Relaxed surfaces of Ag9Sr3S8 (Pc)

Miller indices refer to the conventional cell with roughly a = 7.1 Å, b = 8.5 Å, c = 14.7 Å, beta = 90.8°. A slab's termination, or an adsorbate's site, needn't be the most stable one. Unless it was free, the lattice is the bulk crystal's, which may come from another functional.

A (100) slab (36 Ag, 32 S and 12 Sr atoms), relaxed in r2SCAN with the first 32 atoms held:
80
Lattice="8.4831 0 0 0 14.7546 0 0 0 29.0151" pbc="T T F"
S 4.458 7.206 12.432
S 4.026 14.583 12.432
S 2.162 3.604 12.614
S 6.321 10.982 12.614
S 6.223 3.565 12.714
S 2.26 10.942 12.714
S 8.093 0.149 12.93
S 0.39 7.527 12.93
Ag 7.661 5.463 13.198
Ag 0.823 12.841 13.198
Ag 2.083 1.068 13.543
Ag 6.401 8.445 13.543
Ag 4.012 4.992 13.789
Ag 4.471 12.37 13.789
Ag 5.657 0.442 14.186
Ag 2.826 7.819 14.186
Ag 1.134 3.854 14.829
Ag 7.349 11.231 14.829
Ag 6.535 3.395 15.226
Ag 1.948 10.772 15.226
Ag 8.362 7.175 15.531
Ag 0.121 14.553 15.531
Ag 5.243 6.884 15.766
Ag 3.24 14.261 15.766
S 1.988 1.559 16.146
S 6.495 8.937 16.146
S 4.194 4.738 16.304
S 4.289 12.116 16.304
S 6.412 1.101 16.432
S 2.071 8.478 16.432
S 8.253 4.878 16.603
S 0.23 12.255 16.603
Ag 2.003 3.641 8.587
Ag 6.48 11.018 8.587
Ag 6.346 3.618 8.715
Ag 2.137 10.995 8.715
Ag 4.373 7.274 8.761
Ag 8.445 7.309 8.78
Ag 0.038 14.687 8.78
Ag 4.11 14.651 8.761
S 4.164 4.815 9.011
S 4.319 12.192 9.011
S 2.079 1.246 9.095
S 6.404 8.624 9.095
S 6.336 1.14 9.16
S 8.433 4.874 9.166
S 2.147 8.517 9.16
S 0.05 12.251 9.166
Ag 5.869 5.534 10.918
Ag 2.614 12.911 10.918
Sr 4.197 2.365 10.968
Sr 2.102 6.081 11.009
Sr 4.287 9.742 10.968
Sr 6.381 13.458 11.009
Sr 8.429 2.424 11.077
Sr 0.054 9.801 11.077
Sr 4.183 2.283 17.958
Sr 2.125 6.011 18.002
Sr 4.3 9.66 17.958
Sr 6.358 13.388 18.002
Sr 8.441 2.327 18.097
Ag 6.076 5.308 18.075
Sr 0.042 9.705 18.097
Ag 2.407 12.686 18.075
S 2.082 3.553 19.881
S 4.303 7.24 19.861
S 6.402 10.93 19.881
S 4.18 14.617 19.861
S 6.312 3.506 20.004
S 0.107 7.294 19.992
S 2.171 10.884 20.004
S 8.376 14.671 19.992
Ag 2.063 1.039 20.286
Ag 4.201 4.803 20.306
Ag 8.38 4.864 20.272
Ag 6.42 8.417 20.286
Ag 0.103 12.242 20.272
Ag 4.282 12.18 20.306
Ag 6.253 1.051 20.452
Ag 2.23 8.429 20.452

A (100) slab (36 Ag, 32 S and 12 Sr atoms), relaxed in r2SCAN with the first 40 atoms held:
80
Lattice="8.4831 0 0 0 14.7546 0 0 0 29.0151" pbc="T T F"
Ag 2.003 3.641 7.337
Ag 6.48 11.018 7.337
Ag 6.346 3.618 7.465
Ag 4.373 7.274 7.511
Ag 8.445 7.309 7.53
Ag 2.137 10.995 7.465
Ag 0.038 14.687 7.53
Ag 4.11 14.651 7.511
S 2.079 1.246 7.845
S 4.164 4.815 7.761
S 6.404 8.624 7.845
S 4.319 12.192 7.761
S 6.336 1.14 7.91
S 8.433 4.874 7.916
S 2.147 8.517 7.91
S 0.05 12.251 7.916
Sr 4.197 2.365 9.718
Ag 5.869 5.534 9.668
Sr 4.287 9.742 9.718
Ag 2.614 12.911 9.668
Sr 8.429 2.424 9.827
Sr 2.102 6.081 9.759
Sr 0.054 9.801 9.827
Sr 6.381 13.458 9.759
S 4.458 7.206 11.182
S 4.026 14.583 11.182
S 2.162 3.604 11.364
S 6.321 10.982 11.364
S 6.223 3.565 11.464
S 2.26 10.942 11.464
S 8.093 0.149 11.68
S 0.39 7.527 11.68
Ag 7.661 5.463 11.948
Ag 0.823 12.841 11.948
Ag 2.083 1.068 12.293
Ag 6.401 8.445 12.293
Ag 4.012 4.992 12.539
Ag 4.471 12.37 12.539
Ag 5.657 0.442 12.936
Ag 2.826 7.819 12.936
Ag 1.161 3.802 13.585
Ag 7.322 11.179 13.585
Ag 6.552 3.467 13.99
Ag 1.931 10.844 13.99
Ag 8.396 7.214 14.263
Ag 0.087 14.592 14.263
Ag 5.258 6.852 14.639
Ag 3.225 14.229 14.639
S 2.005 1.524 14.924
S 6.478 8.902 14.924
S 4.186 4.74 15.09
S 4.298 12.117 15.09
S 6.371 1.162 15.191
S 2.112 8.539 15.191
S 8.35 4.908 15.35
S 0.133 12.285 15.35
Sr 4.165 2.296 16.754
Ag 6.156 5.147 16.78
Sr 2.154 6.072 16.785
Sr 4.318 9.673 16.754
Ag 2.327 12.525 16.78
Sr 6.329 13.449 16.785
Sr 8.458 2.346 16.852
Sr 0.025 9.724 16.852
S 2.103 3.595 18.658
S 4.279 7.298 18.689
S 6.38 10.972 18.658
S 4.204 14.675 18.689
S 6.34 3.545 18.801
S 0.084 7.331 18.755
S 2.143 10.922 18.801
S 8.399 14.708 18.755
Ag 8.416 4.9 19.04
Ag 0.068 12.277 19.04
Ag 2.073 1.086 19.089
Ag 4.238 4.858 19.062
Ag 6.41 8.463 19.089
Ag 4.245 12.235 19.062
Ag 6.285 1.091 19.238
Ag 2.198 8.468 19.238

A (100) slab with CO2H added as an adsorbate (36 Ag, 1 C, 1 H, 2 O, 32 S and 12 Sr atoms), relaxed in r2SCAN with the first 40 atoms held:
84
Lattice="8.4831 0 0 0 14.7546 0 0 0 29.0151" pbc="T T F"
Ag 6.253 1.051 7.314
Ag 2.23 8.429 7.314
Ag 2.063 1.039 7.479
Ag 4.201 4.803 7.459
Ag 8.38 4.864 7.493
Ag 6.42 8.417 7.479
Ag 0.103 12.242 7.493
Ag 4.282 12.18 7.459
S 6.312 3.506 7.761
S 0.107 7.294 7.774
S 2.171 10.884 7.761
S 8.376 14.671 7.774
S 2.082 3.553 7.884
S 4.303 7.24 7.904
S 6.402 10.93 7.884
S 4.18 14.617 7.904
Sr 8.441 2.327 9.669
Ag 6.076 5.308 9.69
Sr 0.042 9.705 9.669
Ag 2.407 12.686 9.69
Sr 4.183 2.283 9.807
Sr 2.125 6.011 9.763
Sr 4.3 9.66 9.807
Sr 6.358 13.388 9.763
S 8.253 4.878 11.162
S 0.23 12.255 11.162
S 6.412 1.101 11.334
S 2.071 8.478 11.334
S 4.194 4.738 11.461
S 4.289 12.116 11.461
S 1.988 1.559 11.619
S 6.495 8.937 11.619
Ag 5.243 6.884 11.999
Ag 3.24 14.261 11.999
Ag 8.362 7.175 12.234
Ag 0.121 14.553 12.234
Ag 6.535 3.395 12.539
Ag 1.948 10.772 12.539
Ag 1.134 3.854 12.936
Ag 7.349 11.231 12.936
Ag 2.976 8.034 13.534
Ag 5.975 0.676 13.763
Ag 4.64 12.612 13.931
Ag 4.234 4.906 14.048
Ag 2.174 1.117 14.215
Ag 6.229 8.614 14.16
Ag 7.553 5.342 14.575
Ag 0.921 12.858 14.625
S 0.149 7.479 14.916
S 8.269 0.169 14.987
S 6.226 3.403 15.074
S 2.169 3.666 15.143
S 2.294 10.929 15.054
S 6.35 11.064 15.177
S 4.396 7.22 15.324
S 4.164 14.72 15.365
Sr 2.077 6.14 16.729
Ag 6.676 6.935 16.73
Sr 0.096 9.847 16.666
Ag 2.837 12.951 16.713
Sr 0.015 2.549 16.753
Sr 4.311 9.769 16.814
Sr 6.449 13.466 16.838
Sr 4.151 2.522 16.934
S 6.409 1.219 18.466
S 0.019 4.973 18.571
S 2.195 8.606 18.574
S 8.418 12.048 18.642
S 6.391 8.613 18.726
S 4.371 12.237 18.738
Ag 0.975 14.129 18.676
S 2.018 1.476 18.779
S 3.841 4.852 18.796
Ag 6.181 4.898 18.791
Ag 4.371 7.239 19.009
Ag 2.186 11.103 19.027
Ag 0.073 7.424 19.059
Ag 3.737 14.544 19.243
Ag 6.358 10.966 19.373
Ag 1.822 3.752 19.71
C 6.44 0.989 20.239
H 8.28 1.507 20.209
O 5.479 0.595 20.857
O 7.584 1.273 20.853

A (100) slab with CO2H added as an adsorbate (36 Ag, 1 C, 1 H, 2 O, 32 S and 12 Sr atoms), relaxed in r2SCAN with the first 40 atoms held:
84
Lattice="8.4831 0 0 0 14.7546 0 0 0 29.0151" pbc="T T F"
Ag 2.003 3.641 7.337
Ag 6.48 11.018 7.337
Ag 6.346 3.618 7.465
Ag 4.373 7.274 7.511
Ag 8.445 7.309 7.53
Ag 2.137 10.995 7.465
Ag 0.038 14.687 7.53
Ag 4.11 14.651 7.511
S 2.079 1.246 7.845
S 4.164 4.815 7.761
S 6.404 8.624 7.845
S 4.319 12.192 7.761
S 6.336 1.14 7.91
S 8.433 4.874 7.916
S 2.147 8.517 7.91
S 0.05 12.251 7.916
Sr 4.197 2.365 9.718
Ag 5.869 5.534 9.668
Sr 4.287 9.742 9.718
Ag 2.614 12.911 9.668
Sr 8.429 2.424 9.827
Sr 2.102 6.081 9.759
Sr 0.054 9.801 9.827
Sr 6.381 13.458 9.759
S 4.458 7.206 11.182
S 4.026 14.583 11.182
S 2.162 3.604 11.364
S 6.321 10.982 11.364
S 6.223 3.565 11.464
S 2.26 10.942 11.464
S 8.093 0.149 11.68
S 0.39 7.527 11.68
Ag 7.661 5.463 11.948
Ag 0.823 12.841 11.948
Ag 2.083 1.068 12.293
Ag 6.401 8.445 12.293
Ag 4.012 4.992 12.539
Ag 4.471 12.37 12.539
Ag 5.657 0.442 12.936
Ag 2.826 7.819 12.936
Ag 1.191 3.877 13.604
Ag 7.355 11.109 13.58
Ag 6.685 3.463 13.98
Ag 1.961 10.747 13.974
Ag 0.04 7.111 14.246
Ag 0.16 14.576 14.261
Ag 5.359 6.775 14.575
Ag 3.263 14.214 14.641
S 2.072 1.523 14.915
S 6.595 8.81 14.934
S 4.301 4.648 15.05
S 4.36 12.108 15.076
S 6.446 1.142 15.169
S 2.16 8.488 15.262
S 0.175 12.248 15.326
S 8.418 4.894 15.482
Sr 2.369 5.96 16.733
Sr 4.441 9.656 16.658
Ag 2.372 12.416 16.724
Sr 4.242 2.236 16.756
Ag 6.16 5.166 16.835
Sr 6.388 13.443 16.773
Sr 0.041 2.261 16.85
Sr 0.056 9.754 16.881
S 4.509 7.12 18.53
S 6.409 11.036 18.596
S 2.153 3.56 18.662
S 4.266 14.664 18.691
S 6.378 3.444 18.794
S 2.142 10.901 18.815
S 0 14.674 18.765
Ag 8.423 4.777 18.927
S 0.24 7.291 18.933
Ag 4.224 12.234 19.016
Ag 2.141 1.06 19.121
Ag 2.649 8.545 19.137
Ag 0.086 12.267 19.105
Ag 4.28 4.721 19.161
Ag 6.363 1.002 19.284
Ag 6.037 8.777 19.437
C 0.026 7.496 20.703
H 1.558 6.402 20.935
O 7.606 8.134 21.188
O 0.92 6.881 21.485

A (100) slab (36 Ag, 32 S and 12 Sr atoms), relaxed in r2SCAN with the first 40 atoms held:
80
Lattice="8.4831 0 0 0 14.7546 0 0 0 29.0151" pbc="T T F"
Ag 6.253 1.051 7.314
Ag 2.23 8.429 7.314
Ag 2.063 1.039 7.479
Ag 4.201 4.803 7.459
Ag 8.38 4.864 7.493
Ag 6.42 8.417 7.479
Ag 0.103 12.242 7.493
Ag 4.282 12.18 7.459
S 6.312 3.506 7.761
S 0.107 7.294 7.774
S 2.171 10.884 7.761
S 8.376 14.671 7.774
S 2.082 3.553 7.884
S 4.303 7.24 7.904
S 6.402 10.93 7.884
S 4.18 14.617 7.904
Sr 8.441 2.327 9.669
Ag 6.076 5.308 9.69
Sr 0.042 9.705 9.669
Ag 2.407 12.686 9.69
Sr 4.183 2.283 9.807
Sr 2.125 6.011 9.763
Sr 4.3 9.66 9.807
Sr 6.358 13.388 9.763
S 8.253 4.878 11.162
S 0.23 12.255 11.162
S 6.412 1.101 11.334
S 2.071 8.478 11.334
S 4.194 4.738 11.461
S 4.289 12.116 11.461
S 1.988 1.559 11.619
S 6.495 8.937 11.619
Ag 5.243 6.884 11.999
Ag 3.24 14.261 11.999
Ag 8.362 7.175 12.234
Ag 0.121 14.553 12.234
Ag 6.535 3.395 12.539
Ag 1.948 10.772 12.539
Ag 1.134 3.854 12.936
Ag 7.349 11.231 12.936
Ag 5.818 0.347 13.601
Ag 2.756 7.73 13.569
Ag 4.028 4.878 13.998
Ag 4.505 12.323 13.985
Ag 2.074 1.058 14.223
Ag 6.409 8.454 14.213
Ag 7.63 5.476 14.681
Ag 0.863 12.824 14.684
S 8.155 0.128 14.905
S 0.362 7.522 14.855
S 6.261 3.551 15.075
S 2.262 10.913 15.085
S 2.094 3.595 15.178
S 6.376 10.995 15.189
S 4.435 7.199 15.29
S 4.083 14.592 15.283
Sr 0.056 9.763 16.72
Sr 4.198 2.361 16.778
Sr 8.414 2.373 16.805
Sr 2.088 6.073 16.76
Sr 4.317 9.715 16.797
Ag 2.788 12.902 16.797
Ag 5.755 5.509 16.85
Sr 6.436 13.475 16.878
S 6.274 1.157 18.561
S 8.363 4.92 18.638
S 2.173 8.511 18.625
S 2.136 1.414 18.699
S 6.4 8.539 18.685
S 8.426 12.034 18.673
S 4.144 4.82 18.79
S 4.341 12.177 18.79
Ag 0.976 14.138 18.791
Ag 0.018 7.338 19.047
Ag 4.351 7.254 19.024
Ag 2.164 11.026 19.043
Ag 4.073 14.651 19.012
Ag 6.32 3.578 19.072
Ag 1.939 3.785 19.281
Ag 6.358 10.88 19.325

A (100) slab with CO2H added as an adsorbate (36 Ag, 1 C, 1 H, 2 O, 32 S and 12 Sr atoms), relaxed in r2SCAN with the first 40 atoms held:
84
Lattice="8.4831 0 0 0 14.7546 0 0 0 29.0151" pbc="T T F"
Ag 6.253 1.051 7.314
Ag 2.23 8.429 7.314
Ag 2.063 1.039 7.479
Ag 4.201 4.803 7.459
Ag 8.38 4.864 7.493
Ag 6.42 8.417 7.479
Ag 0.103 12.242 7.493
Ag 4.282 12.18 7.459
S 6.312 3.506 7.761
S 0.107 7.294 7.774
S 2.171 10.884 7.761
S 8.376 14.671 7.774
S 2.082 3.553 7.884
S 4.303 7.24 7.904
S 6.402 10.93 7.884
S 4.18 14.617 7.904
Sr 8.441 2.327 9.669
Ag 6.076 5.308 9.69
Sr 0.042 9.705 9.669
Ag 2.407 12.686 9.69
Sr 4.183 2.283 9.807
Sr 2.125 6.011 9.763
Sr 4.3 9.66 9.807
Sr 6.358 13.388 9.763
S 8.253 4.878 11.162
S 0.23 12.255 11.162
S 6.412 1.101 11.334
S 2.071 8.478 11.334
S 4.194 4.738 11.461
S 4.289 12.116 11.461
S 1.988 1.559 11.619
S 6.495 8.937 11.619
Ag 5.243 6.884 11.999
Ag 3.24 14.261 11.999
Ag 8.362 7.175 12.234
Ag 0.121 14.553 12.234
Ag 6.535 3.395 12.539
Ag 1.948 10.772 12.539
Ag 1.134 3.854 12.936
Ag 7.349 11.231 12.936
Ag 5.752 0.462 13.614
Ag 2.759 7.707 13.59
Ag 4.024 4.959 13.992
Ag 4.46 12.374 13.996
Ag 2.073 1.107 14.222
Ag 6.386 8.443 14.226
Ag 7.595 5.52 14.682
Ag 0.866 12.855 14.67
S 8.148 0.16 14.871
S 0.375 7.569 14.852
S 6.187 3.581 15.001
S 2.239 10.922 15.085
S 2.105 3.644 15.171
S 6.339 10.999 15.178
S 4.055 14.655 15.311
S 4.446 7.188 15.38
Sr 8.368 2.484 16.703
Sr 4.197 2.471 16.824
Sr 2.065 6.096 16.814
Sr 0.034 9.817 16.757
Ag 2.786 12.886 16.789
Sr 6.387 13.512 16.787
Sr 4.297 9.743 16.856
Ag 5.944 5.825 16.967
S 8.041 5.094 18.119
S 6.311 1.173 18.582
S 2.139 8.574 18.647
S 2.049 1.448 18.692
S 0.043 12.348 18.656
S 4.063 4.778 18.79
S 6.359 8.688 18.792
S 4.29 12.295 18.797
Ag 4.039 0.015 19.004
Ag 0.046 0.045 19.05
Ag 4.345 7.237 19.102
Ag 8.472 7.355 19.082
Ag 2.115 11.051 19.064
Ag 6.469 11.098 19.213
Ag 6.331 3.623 19.303
Ag 1.87 3.653 19.68
O 1.155 5.248 21.049
O 8.106 3.626 21.062
C 0.063 4.735 21.438
H 7.957 5.332 22.157

A (100) slab with CO2H added as an adsorbate (36 Ag, 1 C, 1 H, 2 O, 32 S and 12 Sr atoms), relaxed in r2SCAN with the first 40 atoms held:
84
Lattice="8.4831 0 0 0 14.7546 0 0 0 29.0151" pbc="T T F"
Ag 6.253 1.051 7.314
Ag 2.23 8.429 7.314
Ag 2.063 1.039 7.479
Ag 4.201 4.803 7.459
Ag 8.38 4.864 7.493
Ag 6.42 8.417 7.479
Ag 0.103 12.242 7.493
Ag 4.282 12.18 7.459
S 6.312 3.506 7.761
S 0.107 7.294 7.774
S 2.171 10.884 7.761
S 8.376 14.671 7.774
S 2.082 3.553 7.884
S 4.303 7.24 7.904
S 6.402 10.93 7.884
S 4.18 14.617 7.904
Sr 8.441 2.327 9.669
Ag 6.076 5.308 9.69
Sr 0.042 9.705 9.669
Ag 2.407 12.686 9.69
Sr 4.183 2.283 9.807
Sr 2.125 6.011 9.763
Sr 4.3 9.66 9.807
Sr 6.358 13.388 9.763
S 8.253 4.878 11.162
S 0.23 12.255 11.162
S 6.412 1.101 11.334
S 2.071 8.478 11.334
S 4.194 4.738 11.461
S 4.289 12.116 11.461
S 1.988 1.559 11.619
S 6.495 8.937 11.619
Ag 5.243 6.884 11.999
Ag 3.24 14.261 11.999
Ag 8.362 7.175 12.234
Ag 0.121 14.553 12.234
Ag 6.535 3.395 12.539
Ag 1.948 10.772 12.539
Ag 1.134 3.854 12.936
Ag 7.349 11.231 12.936
Ag 5.657 0.419 13.593
Ag 2.837 7.826 13.576
Ag 4.141 4.982 14.011
Ag 4.455 12.365 13.994
Ag 2.139 1.095 14.21
Ag 6.426 8.488 14.217
Ag 7.606 5.612 14.748
Ag 0.901 12.959 14.671
S 8.109 0.227 14.822
S 0.42 7.605 14.847
S 2.184 3.649 15.138
S 6.285 3.666 15.062
S 2.276 11.033 15.055
S 6.37 11.013 15.158
S 4.481 7.245 15.317
S 4.02 14.582 15.378
Sr 8.466 2.494 16.673
Sr 2.159 6.132 16.748
Sr 0.108 9.884 16.728
Sr 6.416 13.487 16.746
Sr 4.261 2.439 16.766
Sr 4.286 9.824 16.809
Ag 2.406 13.083 17.082
Ag 6.241 6.21 17.185
S 0.193 12.378 18.406
S 6.386 1.212 18.588
S 0.007 4.916 18.628
S 2.149 8.573 18.562
S 6.398 8.616 18.581
S 2.174 1.329 18.678
S 4.229 4.907 18.728
S 4.494 12.155 18.711
Ag 0.105 0.026 18.92
Ag 6.369 3.688 19.016
Ag 8.477 7.374 18.994
Ag 4.162 14.62 18.979
Ag 4.293 7.383 19.084
Ag 2.104 3.721 19.193
Ag 2.237 11.088 19.372
Ag 6.639 11.109 19.506
O 7.707 10.411 21.29
O 1.445 10.855 21.465
C 0.311 10.582 21.902
H 0.238 10.455 23.002

A (100) slab (36 Ag, 32 S and 12 Sr atoms), relaxed in r2SCAN with the first 40 atoms held:
80
Lattice="8.4831 0 0 0 14.7546 0 0 0 29.0151" pbc="T T F"
Ag 6.253 1.051 7.314
Ag 2.23 8.429 7.314
Ag 2.063 1.039 7.479
Ag 4.201 4.803 7.459
Ag 8.38 4.864 7.493
Ag 6.42 8.417 7.479
Ag 0.103 12.242 7.493
Ag 4.282 12.18 7.459
S 6.312 3.506 7.761
S 0.107 7.294 7.774
S 2.171 10.884 7.761
S 8.376 14.671 7.774
S 2.082 3.553 7.884
S 4.303 7.24 7.904
S 6.402 10.93 7.884
S 4.18 14.617 7.904
Sr 8.441 2.327 9.669
Ag 6.076 5.308 9.69
Sr 0.042 9.705 9.669
Ag 2.407 12.686 9.69
Sr 4.183 2.283 9.807
Sr 2.125 6.011 9.763
Sr 4.3 9.66 9.807
Sr 6.358 13.388 9.763
S 8.253 4.878 11.162
S 0.23 12.255 11.162
S 6.412 1.101 11.334
S 2.071 8.478 11.334
S 4.194 4.738 11.461
S 4.289 12.116 11.461
S 1.988 1.559 11.619
S 6.495 8.937 11.619
Ag 5.243 6.884 11.999
Ag 3.24 14.261 11.999
Ag 8.362 7.175 12.234
Ag 0.121 14.553 12.234
Ag 6.535 3.395 12.539
Ag 1.948 10.772 12.539
Ag 1.134 3.854 12.936
Ag 7.349 11.231 12.936
Ag 5.77 0.343 13.581
Ag 2.704 7.714 13.579
Ag 4.007 4.902 13.988
Ag 4.432 12.291 13.993
Ag 2.05 1.058 14.219
Ag 6.39 8.441 14.215
Ag 7.585 5.475 14.701
Ag 0.851 12.838 14.687
S 8.128 0.133 14.894
S 0.326 7.515 14.887
S 6.215 3.545 15.088
S 2.217 10.902 15.083
S 2.103 3.595 15.184
S 6.336 10.973 15.171
S 4.402 7.205 15.29
S 4.055 14.595 15.283
Sr 8.411 2.409 16.742
Sr 0.021 9.785 16.741
Sr 4.162 2.338 16.813
Ag 5.696 5.522 16.842
Sr 2.073 6.069 16.782
Sr 4.276 9.707 16.807
Ag 2.781 12.865 16.804
Sr 6.37 13.445 16.784
S 6.315 1.137 18.636
S 2.119 8.511 18.631
S 2.06 1.203 18.695
S 8.453 4.847 18.678
S 6.369 8.576 18.694
S 8.467 12.222 18.662
S 4.147 4.796 18.794
S 4.289 12.175 18.796
Ag 4.316 7.261 19.048
Ag 8.422 7.285 19.023
Ag 4.11 14.641 19.038
Ag 0.011 14.659 19.026
Ag 6.341 3.627 19.064
Ag 2.093 11.004 19.053
Ag 2.004 3.589 19.22
Ag 6.431 10.969 19.214
